Relaxed structures: P6/mmm YB2(11-20) on C2/c Ta2O5(110)

5 cells of YB2(11-20) on 3 of Ta2O5(110), with [1-101] along [1-10]; the film is strained by +0.6% and −0.8% in the plane and +0.1% along its normal. The learned potential PET-MAD placed the film on the substrate, for up to three pairs of terminations. DFT then relaxed up to 6 Å on each side of the interface, with the rest of the substrate held and the rest of the film rigid, and the same atoms of each slab alone.

The interface (70 B, 120 O, 48 Ta and 35 Y atoms), relaxed in r2SCAN+rVV10:
273
Lattice="-1.585 6.6548 0 -14.9476 -6.6548 0 0 0 43.2" pbc="T T F"
O -13.883 -0.141 7.076
O -8.372 -0.141 7.076
O -2.861 -0.141 7.076
O -12.857 -3.205 7.209
O -7.346 -3.205 7.209
O -3.42 3.45 7.209
Ta -12.804 -5.032 7.722
Ta -8.878 1.623 7.722
Ta -3.367 1.623 7.722
O -15.318 -2.729 8.13
O -9.807 -2.729 8.13
O -5.881 3.926 8.13
O -14.514 -5.247 8.229
O -10.588 1.407 8.229
O -5.077 1.407 8.229
Ta -13.658 -1.652 8.318
Ta -8.148 -1.652 8.318
Ta -4.222 5.003 8.318
O -11.61 -4.892 9.086
O -7.684 1.763 9.086
O -2.173 1.763 9.086
O -12.096 -1.028 9.166
O -6.585 -1.028 9.166
O -2.66 5.627 9.166
Ta -15.474 -3.965 9.552
Ta -9.963 -3.965 9.552
O -14.812 -0.696 9.642
O -9.301 -0.696 9.642
O -3.79 -0.696 9.642
Ta -6.038 2.69 9.552
O -13.653 -3.132 9.978
O -8.142 -3.132 9.978
O -4.216 3.523 9.978
O -10.936 -2.797 10.712
Ta -16.37 -0.648 10.687
Ta -10.859 -0.648 10.687
Ta -5.348 -0.648 10.687
O -7.01 3.858 10.712
O -1.499 3.858 10.712
O -15.063 -5.469 10.79
O -11.137 1.186 10.79
O -5.626 1.186 10.79
O -12.386 -5.09 11.709
O -8.46 1.565 11.709
O -2.949 1.565 11.709
Ta -12.751 -3.217 11.756
Ta -7.24 -3.217 11.756
O -12.643 -1.109 11.808
O -7.132 -1.109 11.808
Ta -3.314 3.437 11.756
O -3.206 5.546 11.808
O -15.412 -0.868 12.488
O -9.901 -0.868 12.488
O -4.391 -0.868 12.488
O -14.288 -3.242 12.748
O -8.778 -3.242 12.748
O -4.852 3.413 12.748
Ta -13.624 0.199 12.974
Ta -8.113 0.199 12.974
Ta -2.602 0.199 12.974
O -11.533 -3.044 13.257
O -7.607 3.611 13.257
O -2.096 3.611 13.257
O -12.095 0.906 13.726
O -6.585 0.906 13.726
O -1.074 0.906 13.726
Ta -15.515 -2.336 14.009
Ta -10.004 -2.336 14.009
Ta -6.078 4.319 14.009
O -13.266 -5.55 14.235
O -9.34 1.105 14.235
O -3.829 1.105 14.235
O -13.727 -1.27 14.495
O -8.216 -1.27 14.495
O -4.29 5.385 14.495
O -10.972 -1.017 15.143
O -5.461 -1.017 15.143
O -1.535 5.638 15.143
Ta -14.795 -5.561 15.268
O -15.155 -3.684 15.317
O -9.644 -3.684 15.317
Ta -10.869 1.094 15.268
Ta -5.358 1.094 15.268
O -5.718 2.971 15.317
O -12.399 -3.35 16.173
Ta -12.76 -1.473 16.222
Ta -7.249 -1.473 16.222
O -8.474 3.305 16.173
O -2.963 3.305 16.173
Ta -3.323 5.182 16.222
O -12.657 0.638 16.347
O -7.146 0.638 16.347
O -1.635 0.638 16.347
O -13.827 -5.764 16.995
O -9.901 0.891 16.995
O -4.391 0.891 16.995
O -14.288 -1.484 17.255
O -8.778 -1.484 17.255
O -4.852 5.171 17.255
Ta -12.039 -4.697 17.48
Ta -8.113 1.957 17.48
Ta -2.603 1.957 17.48
O -11.533 -1.285 17.764
O -6.022 -1.285 17.764
O -2.096 5.37 17.764
O -10.51 -3.99 18.233
O -6.585 2.665 18.233
O -1.074 2.665 18.233
Ta -15.515 -0.578 18.516
Ta -10.004 -0.578 18.516
Ta -4.493 -0.578 18.516
O -13.266 -3.792 18.742
O -9.34 2.863 18.742
O -3.829 2.863 18.742
O -13.727 0.489 19.002
O -8.216 0.489 19.002
O -2.705 0.489 19.002
O -14.872 -5.879 19.615
Ta -9.299 -3.796 19.719
O -11.009 0.706 19.667
O -5.45 0.719 19.7
Ta -5.395 2.826 19.745
Ta -14.738 -3.742 19.834
O -15.148 -1.881 19.846
O -9.659 -1.927 19.819
O -5.717 4.698 19.801
O -6.885 -1.57 20.701
Ta -1.523 0.319 20.724
Ta -12.759 0.156 20.775
Ta -7.361 0.279 20.78
O -7.198 2.376 20.798
O -11.013 -4.243 20.867
O -12.416 -1.642 20.874
O -1.684 2.413 20.886
O -2.799 5.082 20.863
O -9.971 2.662 21.45
O -13.79 -3.801 21.482
O -3.275 -0.014 21.497
O -4.465 2.637 21.549
O -8.91 0.222 21.774
O -14.305 0.184 21.877
Ta -2.71 3.612 22.044
Ta -8.216 3.673 22.015
Ta -11.91 -3.165 22.102
O -0.365 0.636 22.195
O -11.649 0.505 22.31
O -6.221 0.529 22.355
Ta -4.421 0.795 22.65
O -6.637 4.187 22.812
Ta -10.102 1.335 22.975
O -10.749 -2.108 23.05
O -7.769 -1.942 23.174
O -1.409 3.853 23.324
Ta -13.684 -5.793 23.42
O -8.351 2.203 23.442
O -12.124 -4.481 23.532
O -3.092 1.981 23.465
O -3.767 4.539 23.581
O -9.283 -3.928 24.014
O -4.244 -0.502 23.995
O -14.419 -4.099 24.125
Ta -5.413 4.088 24.299
Ta -9.084 -1.775 24.505
O -0.386 0.335 24.517
Ta -1.37 2.041 24.467
O -14.644 -0.579 24.732
O -9.893 0.244 24.682
O -5.749 2.104 24.838
Y -8.022 1.406 25.564
Y -2.589 5.256 25.594
Y -13.882 -2.641 25.715
Y -10.449 -4.135 25.809
Y -4.501 0.142 26.013
B -14.768 -0.086 26.143
B -10.55 -0.036 26.083
B -7.892 -2.701 26.24
B -11.115 -1.654 26.214
B -7.333 -1.078 26.163
B -5.598 2.659 26.231
B -2.138 1.248 26.391
B -1.402 2.923 26.381
B -5.045 4.388 26.373
B -12.71 -5.193 26.515
B -10.275 1.131 27.533
B -15.249 -1.071 27.604
B -6.695 -0.124 27.592
B -9.652 2.85 27.576
Y -14.901 -5.297 27.707
B -12.367 -4.17 27.749
B -11.655 -2.464 27.694
Y -12.659 -0.068 27.689
B -6.021 1.692 27.651
B -0.992 3.848 27.738
Y -7.273 4.117 27.653
Y -9.197 -1.324 27.83
B -2.43 0.322 27.789
Y -3.511 2.811 27.787
B -4.719 5.204 27.819
Y -10.182 -3.988 29.3
Y -13.825 -2.603 29.319
B -14.936 -0.158 29.326
Y -4.579 0.09 29.329
Y -8.167 1.388 29.263
B -5.701 2.534 29.335
Y -2.475 5.401 29.299
B -12.702 -5.074 29.363
B -7.699 -2.86 29.373
B -11.334 -1.546 29.393
B -7.028 -1.051 29.375
B -10.652 0.246 29.355
B -2.057 1.157 29.407
B -1.356 2.966 29.402
B -5.018 4.312 29.395
Y -14.847 -5.273 30.99
B -12.356 -4.164 30.99
B -11.676 -2.389 30.99
Y -9.185 -1.28 30.99
B -15.3 -1.058 30.99
B -6.694 -0.171 30.99
Y -12.808 0.051 30.99
B -2.391 0.272 30.99
B -10.317 1.16 30.99
B -6.014 1.603 30.99
Y -3.523 2.713 30.99
B -9.638 2.934 30.99
B -1.032 3.822 30.99
Y -7.146 4.044 30.99
B -4.655 5.153 30.99
B -12.696 -5.055 32.605
B -7.71 -2.827 32.605
B -11.333 -1.496 32.605
B -7.034 -1.062 32.605
B -14.957 -0.165 32.605
B -10.658 0.269 32.605
B -2.048 1.166 32.605
B -5.671 2.497 32.605
B -1.372 2.93 32.605
B -4.996 4.261 32.605
Y -10.202 -3.941 32.673
Y -13.826 -2.61 32.673
Y -4.54 0.052 32.673
Y -8.164 1.383 32.673
Y -2.502 5.375 32.673
Y -14.843 -5.273 34.253
B -12.341 -4.128 34.333
B -11.688 -2.424 34.336
Y -9.181 -1.28 34.253
B -15.312 -1.093 34.336
B -6.679 -0.135 34.333
Y -12.805 0.051 34.253
B -2.402 0.238 34.336
B -10.302 1.196 34.333
B -6.026 1.569 34.336
Y -3.519 2.713 34.253
B -9.649 2.9 34.336
B -1.017 3.858 34.333
Y -7.143 4.044 34.253
B -4.64 5.189 34.333
B -12.738 -5.158 35.695
B -7.663 -2.727 35.693
B -11.286 -1.396 35.693
B -7.076 -1.165 35.695
B -14.91 -0.065 35.693
B -10.699 0.166 35.695
B -2.001 1.266 35.693
B -5.624 2.597 35.693
B -1.414 2.828 35.695
B -5.037 4.159 35.695
Y -10.199 -3.943 36.129
Y -13.822 -2.612 36.129
Y -4.537 0.05 36.129
Y -8.16 1.381 36.129
Y -2.498 5.374 36.129

The strained slab of P6/mmm YB2(11-20) alone (70 B and 35 Y atoms), relaxed in r2SCAN+rVV10:
105
Lattice="-1.585 6.6548 0 -14.9476 -6.6548 0 0 0 24" pbc="T T F"
Y -10.018 -4.029 6.891
Y -13.641 -2.698 6.891
Y -4.356 -0.036 6.891
Y -7.979 1.295 6.891
Y -2.317 5.288 6.891
B -12.562 -5.259 7.31
B -7.474 -2.798 7.311
B -11.097 -1.467 7.311
B -6.9 -1.266 7.31
B -14.721 -0.136 7.311
B -10.524 0.065 7.31
B -1.811 1.195 7.311
B -5.435 2.526 7.311
B -1.238 2.727 7.31
B -4.862 4.058 7.31
B -12.159 -4.216 8.665
B -15.782 -2.885 8.665
B -11.5 -2.51 8.665
B -15.124 -1.179 8.665
B -6.497 -0.223 8.665
B -2.215 0.152 8.665
B -10.12 1.108 8.665
B -5.838 1.483 8.665
B -9.462 2.814 8.665
B -4.458 5.101 8.665
Y -14.66 -5.359 8.751
Y -8.998 -1.366 8.751
Y -12.622 -0.035 8.751
Y -3.336 2.627 8.751
Y -6.96 3.957 8.751
Y -10.018 -4.028 10.322
Y -13.641 -2.697 10.322
Y -4.356 -0.035 10.322
Y -7.979 1.295 10.322
Y -2.317 5.288 10.322
B -12.511 -5.141 10.386
B -7.525 -2.915 10.386
B -11.149 -1.584 10.386
B -6.849 -1.148 10.386
B -14.773 -0.253 10.386
B -10.472 0.183 10.386
B -1.863 1.078 10.386
B -5.487 2.409 10.386
B -1.187 2.845 10.386
B -4.81 4.176 10.386
Y -14.661 -5.36 11.999
B -12.17 -4.251 11.999
B -15.794 -2.92 11.999
B -11.491 -2.476 11.999
Y -8.999 -1.367 11.999
B -15.114 -1.145 11.999
B -6.508 -0.258 11.999
Y -12.623 -0.036 11.999
B -2.205 0.186 11.999
B -10.132 1.073 11.999
B -5.828 1.517 11.999
Y -3.337 2.626 11.999
B -9.452 2.848 11.999
Y -6.961 3.957 11.999
B -4.469 5.066 11.999
B -12.511 -5.142 13.614
B -7.524 -2.914 13.615
B -11.148 -1.583 13.615
B -6.849 -1.149 13.614
B -14.771 -0.252 13.615
B -10.472 0.182 13.614
B -1.862 1.079 13.615
B -5.486 2.41 13.615
B -1.187 2.844 13.614
B -4.81 4.175 13.614
Y -10.017 -4.028 13.682
Y -13.64 -2.697 13.682
Y -4.355 -0.035 13.682
Y -7.978 1.296 13.682
Y -2.316 5.289 13.682
Y -14.658 -5.359 15.262
B -12.155 -4.214 15.342
B -15.779 -2.883 15.342
B -11.502 -2.511 15.345
Y -8.995 -1.366 15.262
B -15.126 -1.18 15.345
B -6.493 -0.221 15.342
Y -12.619 -0.035 15.262
B -2.217 0.151 15.345
B -10.117 1.11 15.342
B -5.84 1.482 15.345
Y -3.333 2.626 15.262
B -9.464 2.813 15.345
Y -6.957 3.958 15.262
B -4.455 5.103 15.342
B -12.552 -5.244 16.704
B -7.477 -2.814 16.703
B -11.101 -1.483 16.703
B -6.89 -1.251 16.704
B -14.724 -0.152 16.703
B -10.514 0.08 16.704
B -1.815 1.179 16.703
B -5.439 2.51 16.703
B -1.228 2.741 16.704
B -4.851 4.072 16.704
Y -10.013 -4.029 17.139
Y -13.637 -2.698 17.139
Y -4.351 -0.036 17.139
Y -7.975 1.295 17.139
Y -2.313 5.288 17.139
